Relaxed structures from a DFT study of these cases:
- an O vacancy with added N near the interface of amorphous SiO2 on amorphous InGaZnO4
- an O vacancy near the interface of amorphous SiO2 on amorphous InGaZnO4

They can include metastable forms and reference structures, such as a clean host or a free molecule. Learned potentials proposed many of the starting structures, and made any amorphous part.

A periodic cell (Ga20In20NO149Si35Zn20, charge -1), relaxed in HSE06:
245
Lattice="11 0 0 0 11 0 0 0 26.3236" pbc="T T T"
Si 9.305 10.073 0.084
O 7.616 9.973 0.159
O 9.75 0.55 0.364
O 6.714 1.903 0.401
O 4.64 3.769 0.543
O 1.544 7.506 0.515
Zn 8.843 2.15 0.589
Zn 0.432 5.808 0.593
Ga 6.27 0.164 0.706
O 2.165 2.514 0.703
O 2.168 10.485 0.793
In 5.389 5.805 0.924
O 9.528 6.059 0.985
O 6.663 7.447 1.099
O 9.98 9.048 1.164
In 8.623 7.596 1.9
Ga 0.911 8.704 1.94
Zn 2.974 3.887 1.981
In 1.896 1.013 2.186
O 9.029 3.232 2.163
O 1.029 4.733 2.181
O 6.028 10.777 2.457
O 4.302 5.41 2.662
Zn 4.591 9.391 2.749
O 2.683 8.468 2.846
Ga 10.666 3.611 2.86
O 10.928 7.474 3.086
O 0.731 10.259 3.091
O 5.972 2.849 3.163
O 0.405 1.997 3.276
O 3.492 10.934 3.344
O 3.096 2.521 3.407
Zn 7.836 2.516 3.47
O 8.151 8.57 3.653
Ga 5.539 4.516 3.794
Zn 3.634 6.996 3.76
O 7 5.624 3.905
Zn 0.766 5.897 3.923
Zn 7.393 10.316 3.853
In 5.014 1.212 3.992
O 8.538 0.856 4.223
Ga 2.203 9.872 4.17
O 5.117 8.21 4.254
O 10.322 4.526 4.484
In 10.614 0.63 4.647
In 9.934 8.172 4.789
O 2.391 6.126 4.912
Zn 6.818 7.407 4.866
Ga 2.529 2.206 5.153
O 6.133 10.9 5.239
O 1.716 0.555 5.364
O 4.744 4.597 5.446
In 8.389 4.959 5.379
O 7.276 3.184 5.562
O 2.606 9.01 5.707
O 10.599 9.836 5.696
O 8.572 6.966 5.809
O 4.234 1.896 5.856
Zn 5.038 9.327 5.967
O 0.173 7.015 6.108
O 1.815 3.581 6.16
O 10.084 1.871 6.299
Ga 3.112 4.965 6.275
In 7.911 1.29 6.356
Zn 10.851 3.665 6.355
Ga 1.871 7.536 6.545
Ga 5.613 3.555 6.745
O 6.237 7.974 6.918
In 1.977 10.478 7.249
O 9.422 4.803 7.278
O 8.207 10.5 7.323
O 2.985 6.378 7.414
Ga 10.018 6.625 7.532
O 4.229 10.196 7.524
Ga 4.461 1.018 7.602
O 6.102 1.863 7.582
Zn 10.05 9.822 7.572
O 6.579 4.933 7.661
O 3.939 3.854 7.85
Ga 7.527 8.878 7.847
O 2.693 1.28 8.082
O 9.207 8.137 8.239
O 1.589 8.613 8.203
Zn 10.332 1.656 8.339
O 8.449 2.243 8.438
Zn 5.722 6.652 8.401
O 0.293 10.982 8.444
Ga 2.37 3.008 8.512
Ga 7.94 4.051 8.609
O 0.528 3.271 8.7
O 0.351 6.172 8.797
Ga 6.731 1.544 9.409
In 2.357 6.916 9.423
O 4.404 7.724 9.403
O 6.859 9.259 9.528
O 4.979 0.764 9.652
Ga 10.795 4.686 9.68
In 4.739 9.676 9.663
Zn 4.755 4.163 9.841
O 6.568 3.359 9.919
O 8.955 4.859 9.94
Zn 0.917 9.612 9.996
O 3.041 2.962 10.268
O 6.424 6.336 10.423
N 3.558 5.569 10.55
O 2.86 10.13 10.745
O 7.628 0.78 10.818
In 8.33 9.769 10.855
O 10.3 10.364 10.857
In 3.145 1.113 11.072
O 1.391 8.003 11.121
Ga 7.981 5.86 11.227
Ga 4.813 6.755 11.266
O 0.528 4.944 11.35
O 9.784 2.477 11.479
Zn 2.442 4.385 11.538
O 9.07 7.248 11.694
In 7.755 2.687 11.806
Ga 10.604 0.874 11.9
O 1.294 1.542 12.073
O 4.763 8.487 12.071
O 5.758 2.49 12.386
In 0.162 6.881 12.376
Zn 10.605 3.811 12.644
O 7.605 4.645 12.57
In 2.712 8.87 12.718
O 7.576 9.491 12.76
O 3.647 1.143 13.124
O 4.613 5.717 13.18
O 2.205 6.845 13.432
O 9.954 0 13.456
O 2.477 4.168 13.49
Zn 8.539 7.925 13.493
Ga 5.777 9.183 13.521
Si 5.166 1.54 13.581
O 5.965 0.123 13.705
Zn 7.938 0.195 13.735
O 10.256 5.47 13.683
O 10.42 8.348 13.755
O 1.402 10.07 13.786
In 5.981 4.244 13.909
Si 3.151 5.617 13.934
In 1.951 2.1 14.033
O 8.266 2.084 14.022
O 10.89 2.675 14.191
Si 10.872 9.835 14.185
O 6.754 7.8 14.431
O 4.128 9.199 14.536
O 5.181 2.545 14.817
Si 9.493 2.532 15.001
Si 9.789 5.43 15.222
O 6.399 5.33 15.54
O 3.402 5.636 15.538
O 8.712 6.625 15.493
O 9.116 4.004 15.575
Si 7.07 6.744 15.643
O 10.406 10.007 15.749
O 2.136 2.003 16.008
O 0.088 5.642 16.149
Si 4.093 9.68 16.09
O 9.742 1.528 16.241
O 5.406 10.594 16.313
O 2.782 10.504 16.524
O 7.925 10.754 16.513
Si 9.531 10.989 16.676
Si 3.612 5.117 17.049
O 4.411 3.737 17.102
O 6.689 7.415 17.064
O 4.253 8.454 17.117
Si 2.504 0.982 17.159
Si 6.538 0.183 17.269
O 6.34 1.781 17.43
O 2.125 4.959 17.699
Si 0.606 5.503 17.651
Si 5.297 7.496 17.881
O 3.817 1.403 18.031
Si 4.984 2.517 17.956
O 4.493 6.109 17.988
O 1.309 0.895 18.247
O 9.954 10.747 18.209
O 0.56 6.998 18.287
O 10.613 4.546 18.506
O 6.484 10.537 18.753
Si 10.954 0.694 19.061
O 10.121 2.06 19.289
O 5.759 8.074 19.335
O 5.363 3.074 19.439
O 2.596 8.12 19.597
Si 1.157 7.388 19.717
Si 10.359 3.57 19.762
Si 5.88 9.597 19.905
O 4.354 9.953 20.337
O 0.292 0.032 20.487
O 3.125 3.995 20.464
O 0.173 8.398 20.505
O 1.362 6.037 20.565
O 0.657 3.531 20.71
Si 4.706 3.83 20.682
O 9.11 4.084 20.677
O 5.269 5.338 20.879
Si 3.337 8.821 20.859
Si 1.782 4.587 21.102
Si 0.622 9.718 21.342
O 6.738 9.77 21.253
O 4.047 7.644 21.731
O 2.193 9.573 21.716
O 4.964 2.986 22.034
Si 5.015 6.398 22.068
Si 8.818 3.957 22.261
O 6.475 6.959 22.412
O 7.54 3.021 22.524
O 1.92 4.754 22.694
O 10.844 9.794 22.733
O 8.9 8.031 22.821
Si 6.773 10.355 22.776
O 6.092 0.818 22.881
Si 6.116 2.415 22.999
O 10.147 3.426 23.002
O 8.533 5.409 22.966
O 8.355 10.598 23.08
Si 7.856 6.873 23.199
O 4.373 5.574 23.333
Si 9.439 9.456 23.403
O 6.125 9.345 23.827
Si 2.921 5.081 23.899
O 5.788 2.881 24.515
Si 10.558 3.464 24.572
O 2.371 6.364 24.732
O 0.731 2.384 24.812
O 2.964 3.713 24.774
O 7.587 6.906 24.803
O 9.677 9.386 24.986
O 2.978 0.945 25.072
O 2.828 9.101 25.065
O 10.88 4.956 25.16
O 9.131 3.194 25.328
Si 2.242 2.384 25.414
In 8.692 5.277 25.65
In 6.194 8.451 25.628
Si 2.749 7.601 25.714
Si 3.17 10.507 25.857
Si 5.946 3.22 26.087
O 4.301 7.302 26.195
O 6.867 4.561 26.308
O 4.778 10.336 26.279

A periodic cell (Ga20In20O150Si35Zn20), relaxed in r2SCAN:
245
Lattice="11 0 0 0 11 0 0 0 26.3236" pbc="T T T"
O 7.7 10.162 0.227
Si 9.356 10.165 0.163
O 6.763 1.911 0.419
O 1.508 7.5 0.431
Zn 0.442 5.793 0.488
O 9.965 0.613 0.619
Zn 8.775 2.174 0.615
O 4.636 3.635 0.576
O 2.064 10.496 0.745
Ga 6.234 0.203 0.796
O 2.025 2.554 0.784
In 5.332 5.78 0.839
O 9.541 5.982 0.935
O 6.574 7.606 1.199
O 10.012 9.054 1.152
In 0.898 0.91 1.647
In 8.687 7.513 1.92
Ga 0.848 8.663 1.898
Zn 2.785 3.9 2.103
O 0.91 4.787 2.143
O 8.952 3.218 2.207
O 4.211 5.457 2.597
Zn 5.774 8.726 2.592
O 6.043 10.714 2.553
O 2.596 8.592 2.687
Ga 10.595 3.646 2.863
O 10.784 7.5 3.047
O 0.629 10.295 3.123
O 5.817 2.803 3.229
O 0.419 2.053 3.31
Zn 7.729 2.521 3.501
Zn 3.603 7.151 3.457
O 3.154 0.65 3.64
Ga 5.403 4.534 3.745
O 8.02 8.519 3.66
Zn 0.632 5.939 3.84
O 6.927 5.592 3.905
Ga 2.349 9.986 3.873
Zn 7.527 10.324 3.952
In 5.136 1.04 4.083
O 2.817 3.606 4.055
O 8.538 0.888 4.24
O 5.092 8.17 4.296
O 10.303 4.513 4.508
In 10.606 0.657 4.744
O 2.312 6.358 4.697
In 9.869 8.209 4.818
Ga 2.547 2.042 4.921
Zn 6.738 7.316 5.002
In 8.338 4.915 5.322
O 6.205 10.812 5.392
O 7.264 3.065 5.549
O 4.796 4.709 5.524
O 2.58 9.16 5.521
Ga 2.941 4.876 5.622
O 1.48 0.858 5.758
O 10.387 9.879 5.824
O 8.517 6.947 5.859
O 4.193 1.996 5.995
O 0.16 6.993 6.038
Zn 4.917 9.315 5.981
Zn 10.691 3.609 6.335
Ga 1.946 7.521 6.295
O 9.934 1.823 6.416
In 7.849 1.143 6.455
Ga 5.675 3.393 6.545
O 1.715 3.691 6.461
O 6.043 7.909 6.979
O 9.281 4.737 7.241
O 3.135 6.243 7.155
In 1.895 10.428 7.206
Ga 9.925 6.554 7.423
O 4.061 10.211 7.575
Ga 4.4 1.024 7.746
O 6.038 1.848 7.673
Zn 9.909 9.755 7.71
O 8.01 10.438 7.702
O 6.279 4.728 7.764
Zn 5.067 6.366 7.829
O 1.64 8.476 7.978
Ga 7.396 8.677 8.006
Ga 1.888 3.121 8.189
O 9.142 8.02 8.292
Zn 10.167 1.494 8.427
O 0.288 10.879 8.511
O 2.789 1.592 8.568
O 8.333 2.182 8.556
Ga 7.689 3.98 8.745
O 0.283 5.982 8.651
O 0.215 3.074 8.896
In 2.141 6.824 9.193
O 2.578 4.502 9.345
Ga 6.775 1.377 9.473
O 4.219 7.209 9.638
O 5.036 0.587 9.7
O 3.887 4.054 9.656
Ga 10.588 4.629 9.66
O 6.732 8.853 9.739
In 4.659 9.434 9.702
O 8.795 4.973 9.857
Zn 0.917 9.589 10.009
O 6.612 3.165 10.21
In 3.185 1.13 10.749
O 2.798 10.09 10.71
O 3.712 3.324 10.914
O 1.419 7.881 10.938
In 8.352 9.538 10.939
O 7.615 0.576 10.953
O 6.34 5.843 11.007
O 10.344 10.271 10.952
O 0.359 4.942 11.326
O 9.827 2.446 11.409
Ga 8.109 5.773 11.411
Ga 4.927 6.897 11.374
Zn 1.848 3.776 11.636
Zn 5.448 4.167 11.631
Ga 10.681 0.889 11.769
O 1.376 1.776 11.823
In 7.833 2.506 11.836
O 9.083 7.286 11.752
O 4.811 8.635 12.002
In 0.233 6.928 12.344
O 4.285 5.638 12.629
Zn 10.21 3.956 12.689
O 8.223 4.418 12.658
In 2.695 9.011 12.718
O 3.66 1.212 12.88
O 5.952 2.701 12.891
O 7.701 9.423 12.988
O 9.971 0.197 13.447
O 2.163 6.906 13.428
O 6.015 0.128 13.518
O 2.353 4.122 13.491
Ga 5.83 9.186 13.501
Si 5.083 1.447 13.587
Zn 8.698 7.9 13.622
O 10.59 8.528 13.696
Zn 7.995 0.187 13.763
Si 3.063 5.575 13.756
O 10.433 5.605 13.788
O 1.432 10.474 13.781
In 1.905 1.911 14.004
O 10.857 2.719 14.134
O 6.486 7.548 14.207
Si 10.911 10.037 14.162
O 8.204 2.069 14.47
O 4.154 9.324 14.496
O 4.921 2.038 15.061
In 6.547 3.292 15.063
Si 9.634 2.586 15.158
Si 9.82 5.549 15.253
O 3.578 5.63 15.316
O 8.614 6.678 15.314
O 6.414 5.185 15.514
Si 6.943 6.672 15.474
O 9.187 4.089 15.654
O 10.449 10.117 15.736
O 2.078 2.107 16.002
Si 4.138 9.777 16.061
O 10.984 5.889 16.279
O 5.536 10.574 16.299
O 9.96 1.628 16.408
O 2.854 10.648 16.471
O 8.029 10.898 16.552
Si 9.642 0.07 16.75
Si 3.663 5.17 16.87
O 6.605 7.426 16.862
O 4.527 3.803 16.991
Si 2.522 1.097 17.145
O 4.196 8.536 17.081
Si 6.607 0.264 17.26
O 6.387 1.906 17.323
O 2.165 4.984 17.479
Si 0.673 5.576 17.682
Si 5.276 7.566 17.781
O 4.483 6.167 17.864
O 3.849 1.509 18.02
Si 5.009 2.609 17.951
O 1.369 0.966 18.272
O 10.052 10.754 18.269
O 0.724 7.035 18.376
O 10.729 4.568 18.535
O 6.514 10.707 18.767
Si 0.028 0.745 19.117
O 5.838 8.164 19.19
O 10.152 2.094 19.326
O 5.445 3.19 19.395
O 2.736 8.118 19.699
Si 10.424 3.606 19.8
Si 1.28 7.42 19.821
Si 5.963 9.65 19.864
O 3.174 4.057 20.333
O 4.456 9.999 20.353
O 0.399 0.102 20.539
O 0.297 8.462 20.567
O 0.727 3.528 20.736
Si 4.745 3.918 20.653
O 9.175 4.166 20.693
O 1.413 6.061 20.672
O 5.287 5.427 20.889
Si 3.455 8.88 20.94
Si 1.864 4.582 21.105
O 6.872 9.741 21.183
Si 0.737 9.789 21.402
O 4.178 7.734 21.834
O 2.311 9.66 21.768
O 4.96 3.05 21.993
Si 5.109 6.448 22.135
Si 8.856 4.03 22.28
O 6.594 6.979 22.426
O 7.518 3.173 22.529
O 6.172 0.872 22.661
O 2.086 4.639 22.686
Si 6.872 10.413 22.683
O 10.955 9.868 22.786
Si 6.123 2.45 22.945
O 8.997 8.122 22.922
O 10.156 3.394 22.992
O 8.65 5.482 23.036
O 8.449 10.699 22.992
Si 7.947 6.955 23.272
O 4.468 5.605 23.391
Si 9.523 9.583 23.428
O 6.219 9.448 23.771
Si 2.979 5.143 23.916
O 5.75 2.755 24.49
Si 10.603 3.431 24.556
O 2.343 6.489 24.565
O 0.804 2.378 24.796
O 2.967 3.856 24.914
O 7.626 6.989 24.867
O 2.842 9.186 25.045
O 9.757 9.665 25.012
O 10.917 4.937 25.091
O 3.043 1.052 25.166
O 9.197 3.113 25.339
Si 2.283 2.48 25.49
In 8.687 5.233 25.591
Si 2.723 7.659 25.639
In 6.133 8.531 25.584
Si 3.17 10.57 25.888
Si 5.919 3.172 26.054
O 4.271 7.317 26.107
O 6.819 4.547 26.159
O 4.78 10.391 26.297
